Relaxed structures: Immm LiC(011) on Fm-3m MnSe(100)

5 cells of LiC(011) on 2 of MnSe(100), with [11-1] along [011]; the film is strained by −4.7% and −4.9% in the plane and +4.0% along its normal. The learned potential PET-MAD placed the film on the substrate, for up to three pairs of terminations. DFT then relaxed up to 6 Å on each side of the interface, with the rest of the substrate held and the rest of the film rigid, and the same atoms of each slab alone.

The strained slab of Immm LiC(011) alone (60 C and 60 Li atoms), relaxed in r2SCAN+rVV10:
120
Lattice="3.8196 0 0 0 15.26 0 0 0 33.6" pbc="T T F"
Li 0.524 0.711 6.626
Li 2.051 3.763 6.626
Li 3.579 6.815 6.626
Li 1.287 9.867 6.626
Li 2.815 12.919 6.626
C 2.519 1.621 7.071
C 0.227 4.673 7.071
C 1.754 7.726 7.07
C 3.282 10.778 7.07
C 0.991 13.829 7.071
C 1.812 1.974 8.037
C 3.339 5.027 8.037
C 1.047 8.079 8.037
C 2.575 11.13 8.037
C 0.284 14.182 8.037
Li 3.786 2.895 8.556
Li 1.494 5.947 8.556
Li 3.022 8.999 8.556
Li 0.731 12.051 8.556
Li 2.259 15.103 8.556
Li 1.617 2.07 10.235
Li 3.145 5.122 10.235
Li 0.853 8.174 10.235
Li 2.381 11.226 10.235
Li 0.089 14.278 10.235
C 3.581 2.997 10.743
C 1.289 6.049 10.743
C 2.817 9.1 10.743
C 0.526 12.152 10.743
C 2.054 15.204 10.743
C 1.394 0.268 11.752
C 2.922 3.32 11.752
C 0.63 6.372 11.752
C 2.158 9.424 11.752
C 3.686 12.476 11.752
Li 3.333 1.24 12.242
Li 1.041 4.292 12.242
Li 2.569 7.344 12.242
Li 0.277 10.396 12.242
Li 1.805 13.448 12.242
Li 1.162 0.423 13.933
Li 2.69 3.475 13.933
Li 0.398 6.527 13.933
Li 1.926 9.579 13.933
Li 3.454 12.63 13.933
C 3.107 1.389 14.424
C 0.815 4.441 14.424
C 2.343 7.494 14.424
C 0.051 10.546 14.424
C 1.579 13.598 14.424
C 2.469 1.638 15.467
C 0.177 4.69 15.467
C 1.705 7.742 15.467
C 3.233 10.794 15.467
C 0.941 13.846 15.467
Li 0.588 2.611 15.958
Li 2.116 5.663 15.958
Li 3.643 8.715 15.958
Li 1.352 11.767 15.958
Li 2.88 14.819 15.958
Li 2.237 1.793 17.648
Li 3.764 4.845 17.648
Li 1.473 7.897 17.648
Li 3.001 10.949 17.648
Li 0.709 14.001 17.648
C 0.362 2.76 18.139
C 1.889 5.812 18.139
C 3.417 8.864 18.139
C 1.126 11.916 18.139
C 2.653 14.968 18.139
C 3.544 3.009 19.183
C 1.252 6.061 19.183
C 2.78 9.113 19.183
C 0.488 12.165 19.183
C 2.016 15.217 19.183
Li 0.135 0.93 19.673
Li 1.663 3.982 19.673
Li 3.19 7.034 19.673
Li 0.899 10.086 19.673
Li 2.427 13.138 19.673
Li 1.784 0.112 21.364
Li 3.311 3.164 21.364
Li 1.02 6.216 21.364
Li 2.548 9.268 21.364
Li 0.256 12.32 21.364
C 3.728 1.079 21.855
C 1.436 4.131 21.855
C 2.964 7.183 21.855
C 0.672 10.235 21.855
C 2.2 13.287 21.855
C 3.069 1.396 22.862
C 0.777 4.448 22.862
C 2.305 7.5 22.862
C 0.013 10.552 22.862
C 1.541 13.604 22.862
Li 1.2 2.331 23.381
Li 2.728 5.383 23.381
Li 0.436 8.435 23.381
Li 1.964 11.487 23.381
Li 3.492 14.539 23.381
Li 2.864 1.486 25.061
Li 0.572 4.538 25.061
Li 2.1 7.59 25.061
Li 3.627 10.642 25.061
Li 1.336 13.694 25.061
C 1.004 2.414 25.579
C 2.532 5.466 25.579
C 0.241 8.518 25.579
C 1.768 11.57 25.579
C 3.296 14.622 25.579
C 0.305 2.759 26.55
C 1.833 5.811 26.55
C 3.361 8.863 26.55
C 1.069 11.915 26.55
C 2.597 14.967 26.55
Li 0.764 0.619 26.986
Li 2.292 3.671 26.986
Li 0 6.723 26.986
Li 1.528 9.775 26.986
Li 3.056 12.827 26.986
